Relaxed structures: amorphous In73W16Ga11 oxide

A learned potential made each cell by melting and quenching, and DFT then relaxed it at 0 K.

A cell of the glass, with its volume free (Ga4In26O63W6), relaxed in r2SCAN+rVV10:
99
Lattice="10.9933 0 0 0 10.9933 0 0 0 10.9933" pbc="T T T"
Ga 9.433 5.166 0.093
O 6.357 0.216 0.232
O 7.724 6.001 0.269
O 9.205 1.179 0.643
O 3.876 10.566 0.673
In 1.191 7.132 0.806
O 1.987 3.06 0.944
O 7.127 3.005 1.017
O 0.207 9.755 1.23
W 2.212 10.201 1.231
O 6.204 8.216 1.329
Ga 3.202 4.323 1.387
O 9.755 4.143 1.557
O 2.922 6.118 1.833
In 8.243 7.427 1.769
In 6.474 10.253 2.067
O 10.5 7.006 2.173
O 2.314 8.678 2.326
In 8.652 2.386 2.377
In 4.358 7.591 2.351
O 2.019 0.443 2.519
O 4.421 3.671 2.725
In 10.579 8.993 3.005
O 8.45 9.097 2.98
O 7.578 0.693 3.153
In 10.336 5.173 3.175
O 4.864 9.47 3.161
O 8.291 6.045 3.394
O 5.704 6.175 3.446
O 10.331 2.531 3.597
In 1.015 1.36 4.097
O 7.812 3.649 4.145
O 4.82 1.39 4.245
O 2.326 3.137 4.171
W 4.168 3.009 4.386
W 6.908 5.248 4.416
O 10.743 10.6 4.363
O 0.413 7.856 4.544
In 8.336 10.432 4.667
In 4.483 10.306 4.988
O 5.423 4.149 5.191
O 10.631 4.946 5.157
O 2.573 0.193 5.269
O 2.695 5.817 5.44
In 1.343 9.447 5.446
In 9.601 2.934 5.474
O 6.414 9.775 5.54
O 3.255 8.576 5.676
O 7.494 5.959 5.967
In 10.403 6.932 6.033
O 8.75 0.956 6.071
O 0.572 2.233 6.123
O 8.994 8.826 6.141
In 1.663 4.133 6.171
O 5.216 7.042 6.316
O 3.44 2.777 6.399
W 3.47 6.962 6.646
In 7.008 8.21 6.746
O 6.015 1.741 6.952
In 2.197 1.079 7.248
O 8.557 3.156 7.248
O 0.823 10.386 7.205
O 1.221 7.469 7.268
W 7.602 1.315 7.625
O 0.391 4.552 7.711
O 3.543 5.2 7.747
In 9.789 10.095 7.662
O 9.471 6.542 7.766
O 7.544 10.522 7.942
In 4.709 3.348 7.983
In 8.016 5.125 8.081
O 3.352 10.62 8.283
O 3.497 7.709 8.368
In 10.492 2.876 8.565
O 7.098 7.221 8.6
O 9.59 0.975 8.739
O 1.441 2.257 8.835
O 6.188 4.528 8.81
In 0.29 6.28 8.85
In 1.853 9.177 8.77
O 7.117 2.001 9.255
O 10.698 9.269 9.322
O 4.046 2.023 9.534
O 9.187 4.133 9.618
O 5.652 9.214 9.572
In 3.671 6.007 9.681
In 4.741 0.09 9.813
O 1.766 5.808 10.253
W 6.629 7.939 10.258
Ga 2.346 2.123 10.433
In 10.39 10.844 10.629
O 5.314 6.674 10.706
O 10.369 6.662 10.663
O 1.523 0.384 10.762
O 2.187 8.689 10.772
O 4.243 4.312 10.859
In 6.256 4.522 10.945
O 8.168 8.675 10.888
Ga 7.547 1.543 10.951

A cell of the glass, with its volume free (Ga4In28O66W6), relaxed in r2SCAN+rVV10:
104
Lattice="11.1235 0 0 0 11.1235 0 0 0 11.1235" pbc="T T T"
O 4.48 9.285 0.042
In 8.253 4.968 0.118
In 0.405 6.386 0.116
In 5.76 7.422 0.121
In 5.374 2.507 0.275
In 0.014 3.166 0.315
O 2.227 10.974 0.35
O 6.403 0.809 0.387
O 8.946 3.006 1.024
O 9.274 10.663 0.953
O 1.499 4.709 1.092
O 7.036 8.786 1.132
O 4.358 6.18 1.218
O 6.498 3.913 1.343
O 3.774 3.115 1.545
In 5.756 10.338 1.531
O 0.51 1.884 1.827
In 2.517 1.322 2.003
O 10.893 6.375 2.144
O 8.509 5.217 2.288
O 4.195 0.228 2.361
In 10.236 0.436 2.511
Ga 3.591 7.291 2.493
O 1.906 7.992 2.476
O 4.87 8.527 2.688
O 7.936 1.557 2.814
W 8.189 3.386 2.839
In 5.032 4.54 2.844
O 1.074 10.659 2.911
In 1.28 5.436 3.134
O 6.159 6.369 3.388
O 3.392 5.78 3.543
In 9.42 6.735 3.491
O 6.32 10.114 3.699
W 6.316 8.074 3.906
W 1.337 9.161 3.859
O 9.56 3.394 4.002
O 6.784 3.751 3.958
O 8.121 8.234 4.023
O 10.751 8.533 4.072
O 2.893 1.465 4.209
O 9.481 0.23 4.41
O 1.7 3.899 4.444
In 4.383 10.953 4.413
O 3.04 9.227 4.572
In 7.421 0.372 4.768
O 5.639 1.508 4.804
O 4.496 3.897 4.977
O 1.442 6.632 5.007
O 0.379 1.7 5.167
O 9.803 6.123 5.411
W 1.96 2.369 5.468
O 5.681 8.045 5.534
O 0.979 9.951 5.636
In 3.073 5.396 5.663
In 9.977 9.963 5.844
In 9.669 2.32 5.858
W 5.943 3.073 5.863
O 7.653 2.103 6.049
Ga 0.226 7.021 6.339
O 4.65 10.468 6.412
O 7.768 10.214 6.515
O 6.868 4.506 6.604
O 2.446 1.214 6.875
O 2.101 3.742 6.948
In 2.708 9.884 6.921
O 10.059 8.33 7.066
O 9.968 0.606 7.181
In 8.747 6.451 7.157
O 5.027 2.629 7.314
O 4.133 5.93 7.278
O 1.618 7.935 7.42
In 5.996 9.099 7.507
O 9.889 3.473 7.568
O 6.967 7.1 7.794
O 10.749 6.088 7.889
Ga 8.359 10.85 8.228
In 5.913 5.348 8.354
In 3.304 2.221 8.532
In 0.52 4.35 8.501
O 4.026 8.983 8.501
Ga 8.597 2.898 8.745
In 3.1 7.078 8.7
O 1.56 10.444 8.734
In 0.111 0.831 8.864
In 0.185 8.711 8.878
O 7.697 1.312 8.981
O 7.245 9.629 9.188
O 9.852 10.29 9.338
O 7.443 4.163 9.431
O 3.876 0.412 9.474
O 1.34 2.565 9.466
O 1.859 5.623 9.702
O 4.736 6.256 9.841
O 4.351 3.455 9.869
O 9.95 2.066 10
O 2.061 8.414 10.219
W 3.093 10.044 10.221
O 10.322 4.808 10.453
O 10.39 7.898 10.531
O 7.66 6.819 10.655
In 8.559 8.871 10.758
In 8.385 1.091 11.071
In 3.315 4.823 11.068

A cell of the glass, with its volume free (Ga4In26O63W6), relaxed in r2SCAN+rVV10:
99
Lattice="10.9405 0 0 0 10.9405 0 0 0 10.9405" pbc="T T T"
O 2.442 3.561 0.003
O 10.846 5.81 0.151
O 4.951 0.603 0.361
In 0.402 3.755 0.471
O 8.575 7.623 0.54
In 3.291 1.75 0.753
O 7.118 9.953 0.949
O 10.118 10.108 0.864
O 3.416 7.292 1.015
In 3.594 5.119 1.439
In 6.743 3.914 1.472
O 2.036 10.153 1.514
In 9.818 1.021 1.737
O 8.726 4.864 1.71
O 6.119 5.929 1.732
O 7.749 1.599 1.753
O 4.673 3.208 1.881
Ga 8.855 6.653 2.057
O 1.622 4.842 2.216
O 10.572 2.925 2.264
In 3.528 8.902 2.315
In 0.283 9.189 2.395
O 2.342 1.921 2.725
O 10.45 7.292 2.661
In 6.637 0.096 2.877
O 4.581 10.498 3.138
O 5.38 8.064 3.181
O 0.004 0.1 3.375
Ga 1.148 3.367 3.41
O 4.213 5.568 3.513
W 5.938 6.42 3.511
In 9.072 4.03 3.588
O 6.841 4.296 3.636
In 1.058 6.292 3.638
O 7.84 7.025 3.644
O 1.868 8.28 3.595
O 8.33 10.26 3.823
In 4.174 2.66 3.863
Ga 1.695 0.745 4.15
O 10.866 4.668 4.409
O 5.904 1.321 4.474
O 8.63 2.267 4.527
O 0.54 2.063 4.848
O 2.439 3.895 4.757
In 9.771 0.698 5.083
In 8.227 8.642 5.077
O 3.259 1.184 5.169
In 4.643 10.502 5.263
In 6.889 3.002 5.395
O 5.727 6.463 5.402
O 1.468 10.282 5.393
O 10.657 8.328 5.482
O 1.952 6.611 5.575
O 4.878 3.536 5.732
In 3.732 5.34 5.701
O 8.279 4.791 5.792
W 1.584 8.499 5.817
O 3.528 8.75 5.826
O 6.351 9.355 6.139
In 0.709 3.624 6.256
O 8.931 10.388 6.556
O 8.35 7.387 6.755
In 3.85 2.152 7.005
In 5.067 7.825 7.009
O 10.309 2.1 7.214
O 10.502 5.082 7.218
W 8.813 5.681 7.218
O 4.819 0.335 7.335
O 7.144 2.243 7.344
In 7.057 0.107 7.44
O 2.27 3.367 7.585
O 1.289 8.539 7.61
O 4.238 5.989 7.663
In 10.189 9.182 7.741
O 7.664 4.973 8.423
O 10.031 7.092 8.614
O 4.818 2.973 8.696
Ga 6.605 3.418 8.732
O 4.123 8.694 8.741
O 0.074 0.006 8.76
W 10.233 1.751 8.99
In 3.31 4.377 9.097
O 1.946 6.058 9.176
O 8.794 9.322 9.273
O 8.575 1.267 9.352
O 6.536 10.469 9.374
In 4.377 10.65 9.368
O 10.429 3.491 9.502
W 0.471 6.834 9.774
O 2.649 0.679 9.906
O 6.395 7.763 9.9
In 4.317 7.191 10.078
O 6.958 3.133 10.51
O 4.57 5.236 10.511
O 0.916 8.388 10.469
W 7.65 8.839 10.543
In 1.016 10.527 10.634
In 6.907 1.075 10.81
O 0.096 1.561 10.873

A cell of the glass, with its volume free (Ga4In28O66W6), relaxed in r2SCAN+rVV10:
104
Lattice="11.0747 0 0 0 11.0747 0 0 0 11.0747" pbc="T T T"
O 5.293 0.31 0.007
In 2.144 3.004 0.278
In 8.265 4.192 0.324
O 10.416 0.195 0.532
O 0.538 8.799 0.598
O 0.757 4.539 0.717
O 7.725 0.76 0.846
O 2.781 10.502 0.805
O 8.703 6.12 0.923
O 5.657 6.129 0.963
O 3.009 7.253 1.09
O 9.783 2.811 1.184
O 6.562 3.738 1.485
O 3.611 4.141 1.671
Ga 4.845 7.69 1.724
In 0.883 10.744 1.754
O 1.391 1.925 1.921
O 6.819 8.072 1.932
In 7.723 9.984 1.851
In 6.743 1.855 2.251
In 2.4 5.822 2.428
O 4.612 9.519 2.367
W 10.894 3.466 2.58
O 9.364 9.006 2.566
O 4.743 1.37 2.659
In 8.67 6.982 2.78
In 5.595 4.919 2.907
O 9.829 4.847 3.014
In 3.014 2.508 3.203
O 1.427 4.184 3.306
O 4.379 6.606 3.325
O 6.666 11.007 3.49
O 0.274 10.658 3.679
W 4.728 10.735 3.654
O 2.958 0.226 3.791
O 10.575 2.392 3.93
O 7.573 2.655 3.993
O 1.777 7.054 4.031
O 7.341 5.604 4.093
O 4.611 3.553 4.308
O 6.955 8.315 4.381
In 9.825 9.461 4.535
O 9.451 7.318 4.698
In 8.672 4.12 5.048
O 4.485 9.455 4.969
In 3.557 7.421 5.23
In 1.392 0.221 5.268
O 2.385 2.367 5.287
In 7.367 1.184 5.431
In 0.244 6.591 5.367
W 7.066 7.008 5.517
O 5.246 0.864 5.594
O 10.6 4.661 5.606
O 8.691 10.731 5.798
O 5.401 6.573 5.961
W 4.227 3.205 6.123
O 0.175 9.509 6.147
In 0.716 3.233 6.317
O 3.336 4.71 6.438
O 8.473 2.64 6.585
O 8.087 5.704 6.739
O 1.893 7.011 6.677
O 5.804 3.545 6.829
O 0.281 1.28 6.864
O 7.623 8.148 6.863
O 2.546 10.719 6.92
In 4.612 10.409 6.967
O 3.907 8.389 7.203
O 10.398 6.942 7.251
In 9.923 10.701 7.476
O 3.579 2.178 7.571
In 1.696 8.863 7.681
W 8.826 7.087 8.049
O 1.081 4.161 8.183
In 2.49 5.679 8.192
In 7.62 3.302 8.3
In 1.644 0.919 8.475
O 9.263 8.81 8.619
O 6.381 1.58 8.748
In 5.09 7.782 8.772
O 5.562 9.937 8.803
O 0.497 10.198 8.845
Ga 4.63 1.84 9.126
O 7.001 7.096 9.079
O 9.127 0.543 9.241
O 4.171 5.978 9.296
O 3.458 0.389 9.376
O 9.262 6.008 9.454
O 1.187 6.614 9.63
O 2.865 8.898 9.631
O 9.393 3.32 9.75
In 11.002 4.862 9.821
O 6.8 4.274 9.882
In 7.173 11.05 9.922
O 0.836 2.028 10.028
O 3.842 3.083 10.19
In 10.156 9.59 10.414
Ga 10.092 1.688 10.557
W 4.038 10.161 10.679
In 4.966 4.691 10.789
Ga 1.857 7.824 10.857
O 8.075 9.334 10.893
O 5.061 8.608 10.984
In 7.279 7.34 11.073

A cell of the glass, with its volume free (Ga4In26O63W6), relaxed in r2SCAN+rVV10:
99
Lattice="10.8927 0 0 0 10.8927 0 0 0 10.8927" pbc="T T T"
In 1.589 4.042 0.188
O 3.112 9.005 0.17
W 4.637 10.314 0.27
O 7.764 2.903 0.402
O 10.542 8.916 0.43
O 3.343 0.687 0.523
In 6.962 7.263 0.724
O 0.811 1.776 0.977
O 5.174 6.205 1.011
O 8.583 6 1.099
O 7.803 9.13 1.129
In 10.447 7.03 1.264
O 5.281 2.846 1.517
O 0.422 5.176 1.5
O 2.678 3.687 1.962
O 5.156 10.155 1.959
In 2.514 1.541 2.287
In 7.287 2.15 2.264
In 4.658 4.634 2.338
O 1.733 7.576 2.281
O 1.556 10.462 2.737
O 8.858 0.75 2.911
In 8.621 9.646 2.897
O 10.127 8.259 3.011
O 6.726 4.725 3.2
O 8.944 3.328 3.333
In 1.008 4.397 3.263
W 1.929 8.883 3.457
O 3.769 6.25 3.584
O 1.068 2.362 3.83
O 6.202 1.492 3.896
O 3.632 9.038 4.015
In 5.113 10.583 4.025
O 3.446 1.077 4.217
W 8.197 4.794 4.189
O 4.248 3.92 4.34
O 10.176 5.342 4.283
O 8.086 6.705 4.304
O 6.94 9.517 4.315
In 9.969 1.718 4.375
In 10.038 7.448 4.892
O 1.027 8.578 5.023
O 1.87 4.888 5.091
W 3.707 5.622 5.245
Ga 1.938 1.415 5.307
In 4.96 2.403 5.417
In 6.657 7.716 5.413
O 0.361 0.554 5.566
O 5.515 6.036 5.627
O 7.719 4.184 5.803
O 9.214 9.245 5.802
O 8.581 1.521 5.997
O 10.318 3.335 6.083
Ga 0.392 4.896 6.246
O 3.038 6.995 6.187
In 7.593 10.592 6.15
O 5.665 0.739 6.375
O 5.542 8.999 6.626
O 10.656 6.58 6.707
O 2.846 2.106 6.761
In 0.186 9.79 6.77
O 4.292 4.372 6.937
O 2.228 10.18 7.139
O 7.501 6.965 7.246
W 8.934 2.865 7.388
In 3.583 8.625 7.391
O 1.527 4.727 7.728
In 6.021 5.409 7.712
O 7.31 2.464 8.14
Ga 2.991 3.559 8.067
O 9.071 4.514 8.218
In 9.378 6.99 8.297
O 10.023 1.86 8.386
O 7.521 10.27 8.351
In 2.786 0.825 8.549
In 5.926 0.831 8.45
O 4.828 7.048 8.511
In 6.422 8.447 8.545
O 10.323 8.998 8.549
O 2.196 7.774 8.833
O 4.482 2.461 8.927
Ga 1.413 6.114 8.9
O 4.303 10.328 8.961
O 1.869 2.618 9.426
O 1.014 0.217 9.533
O 6.633 4.869 9.617
O 8.012 7.698 9.749
O 10.716 6.304 9.83
O 2.773 5.376 10.035
In 1.198 9.097 10.066
In 8.868 9.618 10.188
W 10.881 1.64 10.271
O 10.47 3.452 10.375
In 5.833 3.083 10.45
In 8.683 4.572 10.469
In 3.941 7.109 10.456
O 5.966 0.616 10.59
O 5.579 8.664 10.565
O 9.452 0.685 10.688

A cell of the glass, with its volume free (Ga4In28O66W6), relaxed in r2SCAN+rVV10:
104
Lattice="11.2475 0 0 0 11.2475 0 0 0 11.2475" pbc="T T T"
In 2.953 0.905 0.143
O 1.483 4.482 0.234
O 7.449 7.105 0.219
In 0.27 8.068 0.541
O 6.56 2.519 0.566
O 10.455 6.26 0.562
O 5.066 8.142 0.692
O 1.074 1.501 0.779
O 7.207 10.451 0.922
W 8.359 2.818 1.04
O 8.307 4.64 0.961
In 4.427 3.782 1.133
W 6.052 6.649 1.266
In 9.118 10.015 1.375
O 2.164 8.195 1.481
O 10.435 3.225 1.655
In 5.811 0.587 1.797
O 3.961 1.771 2.004
O 10.051 8.269 2.115
In 1.034 4.387 2.264
O 5.774 4.964 2.299
In 9.33 6.29 2.383
O 4.327 10.148 2.408
In 11.149 1.387 2.503
O 8.303 1.793 2.511
O 10.831 10.657 2.463
O 3.06 4.422 2.598
W 3.504 8.557 2.604
O 7.269 7.059 2.705
O 4.56 7.054 2.807
O 0.072 5.871 3.222
Ga 3.169 2.124 3.681
O 1.305 2.604 3.681
O 8.445 9.979 3.742
O 6.216 0.605 3.787
O 8.77 4.605 3.802
In 4.446 5.166 4.007
In 10.418 9.195 3.978
O 2.696 8.73 4.143
In 8.176 0.762 4.441
In 7.41 8.27 4.444
O 2.914 0.473 4.535
O 10.197 1.347 4.459
O 4.519 3.1 4.519
O 9.353 7.298 4.513
In 4.773 10.815 4.828
O 5.482 8.826 4.898
In 10.704 5.838 5.143
O 6.351 5.547 5.167
Ga 0.295 2.258 5.3
W 7.778 4.497 5.272
O 7.265 2.804 5.534
O 3.551 6.14 5.558
O 0.19 9.24 5.722
O 11.138 3.906 5.903
In 1.683 10.628 6.077
O 8.164 0.087 6.427
In 4.264 7.92 6.373
In 5.049 2.719 6.49
O 7.857 8.401 6.529
O 5.403 0.68 6.59
O 1.117 1.298 6.607
O 8.799 5.15 6.601
O 3.604 9.981 6.558
O 3.177 3.567 6.913
O 0.267 6.207 6.975
In 2.401 5.528 7.196
O 2.474 7.699 7.516
In 0.137 8.153 7.62
O 9.217 2.402 7.729
O 5.811 7.15 7.72
In 10.445 4.261 7.835
Ga 4.494 10.965 7.883
W 8.489 0.816 8.015
W 7.656 7.711 8.142
In 2.12 2.377 8.189
O 1.072 9.896 8.228
O 5.82 3.484 8.317
O 9.496 7.452 8.56
O 1.21 4.36 8.686
O 9.684 11.002 8.733
O 3.678 1.084 8.774
O 6.977 0.79 9.039
In 5.452 5.412 9.037
O 7.501 5.967 9.004
O 4.633 9.52 9.047
O 3.451 5.778 9.129
O 7.337 9.058 9.246
In 2.663 8.815 9.332
O 0.603 1.702 9.384
In 5.452 2.018 9.812
O 9.918 4.241 9.768
In 0.267 10.982 9.899
O 1.274 7.327 10.046
Ga 1.88 5.537 10.064
In 9.006 5.94 10.437
O 3.745 2.856 10.684
In 5.935 9.687 10.696
O 2.126 10.319 10.737
In 0.033 3.038 10.853
O 9.165 1.875 11.022
O 10.402 9.634 10.991
O 4.984 0.288 11.121
O 5.378 5.457 11.185
